Relaxed surfaces of YGaO3 (Pnma)

Miller indices refer to the conventional cell with roughly a = 5.5 Å, b = 7.5 Å, c = 5.3 Å. A slab's termination, or an adsorbate's site, needn't be the most stable one. Unless it was free, the lattice is the bulk crystal's, which may come from another functional.

A (121) slab with H added as an adsorbate (Ga12HO36Y12, net moment 1 μB), relaxed in r2SCAN with the first 35 atoms held:
61
Lattice="7.6333 0 0 -0.3953 10.7262 0 0 0 22.9645" pbc="T T F"
O 7.157 9.016 6.525
O 3.743 1.715 6.583
O 7.482 3.51 6.654
O 3.947 7.044 6.668
O 1.992 5.092 6.996
Y 1.946 2.81 7.273
Y 5.603 2.748 7.449
Ga 3.982 0.144 7.596
O 5.975 0.517 7.643
Ga 0.157 5.108 7.606
Y 5.802 7.802 7.642
Y 2.119 7.923 7.593
O 1.841 10.117 7.568
Ga -0.175 10.464 7.563
Ga 3.757 5.465 7.675
O 5.72 5.245 7.936
O 0.232 6.889 8.328
O 3.596 3.678 8.546
O 4.143 9.109 8.531
O 0.773 1.393 8.569
O 3.186 6.502 9.177
O 0.473 4.237 9.298
O 7.206 9.565 9.287
O 3.777 0.916 9.356
O 5.936 2.603 9.678
Y 5.85 0.127 9.937
Y 1.878 0.044 10.143
Ga 0.198 2.6 10.232
Ga 4.014 2.6 10.232
O 5.748 7.365 10.163
Ga 0 7.963 10.232
Ga 3.817 7.963 10.232
Y 6.151 5.155 10.322
O 1.886 8.561 10.301
Y 2.179 5.073 10.527
O 2.104 2.601 10.795
O 4.257 4.295 11.104
O 7.576 0.924 11.156
O 0.437 6.385 11.323
O 4.43 9.447 11.282
O 7.239 3.724 11.786
O 4.444 1.547 11.94
O 3.506 6.872 11.889
O -0.234 9.006 12.172
O 1.93 10.641 12.49
Y 1.876 8.174 12.71
O 2.136 4.718 12.832
Y 5.451 8.017 12.807
Ga 3.889 10.504 12.79
Ga 0.235 0.074 12.853
Ga 4.075 5.024 12.883
O 5.766 5.85 12.907
Y 2.444 2.464 13.021
Ga 0.129 5.266 13.085
Y 6.14 2.42 13.235
O 6.04 0.11 13.481
O 0.592 1.641 13.815
O 3.659 8.899 13.784
O 4.307 3.464 13.914
O 0.522 6.996 14.088
H 0.671 6.758 15.008

A (121) slab with H added as an adsorbate (Ga12HO36Y12, net moment 1 μB), relaxed in HSE06+D4 with the first 35 atoms held:
61
Lattice="7.6333 0 0 -0.3953 10.7262 0 0 0 22.9645" pbc="T T F"
O 7.157 9.016 6.525
O 3.743 1.715 6.583
O 7.482 3.51 6.654
O 3.947 7.044 6.668
O 1.992 5.092 6.996
Y 1.946 2.81 7.273
Y 5.603 2.748 7.449
Ga 3.982 0.144 7.596
O 5.975 0.517 7.643
Ga 0.157 5.108 7.606
Y 5.802 7.802 7.642
Y 2.119 7.923 7.593
O 1.841 10.117 7.568
Ga -0.175 10.464 7.563
Ga 3.757 5.465 7.675
O 5.72 5.245 7.936
O 0.232 6.889 8.328
O 3.596 3.678 8.546
O 4.143 9.109 8.531
O 0.773 1.393 8.569
O 3.186 6.502 9.177
O 0.473 4.237 9.298
O 7.206 9.565 9.287
O 3.777 0.916 9.356
O 5.936 2.603 9.678
Y 5.85 0.127 9.937
Y 1.878 0.044 10.143
Ga 0.198 2.6 10.232
Ga 4.014 2.6 10.232
O 5.748 7.365 10.163
Ga 0 7.963 10.232
Ga 3.817 7.963 10.232
Y 6.151 5.155 10.322
O 1.886 8.561 10.301
Y 2.179 5.073 10.527
O 2.102 2.606 10.791
O 7.579 0.917 11.129
O 4.258 4.306 11.078
O 0.438 6.379 11.306
O 4.441 9.449 11.263
O 7.225 3.724 11.771
O 4.435 1.555 11.927
O 3.501 6.882 11.879
O -0.238 9.002 12.178
O 1.933 10.637 12.455
Y 1.882 8.189 12.687
Ga 0.225 0.078 12.822
O 2.148 4.707 12.797
Y 5.439 8.013 12.767
Ga 3.89 10.51 12.756
Ga 4.085 5.02 12.851
O 5.763 5.864 12.879
Y 2.445 2.471 12.995
Ga 0.139 5.275 13.053
Y 6.138 2.423 13.208
O 6.035 0.138 13.444
O 3.666 8.908 13.745
O 0.596 1.645 13.769
O 4.313 3.465 13.877
O 0.569 6.986 14.059
H 0.731 6.749 14.973
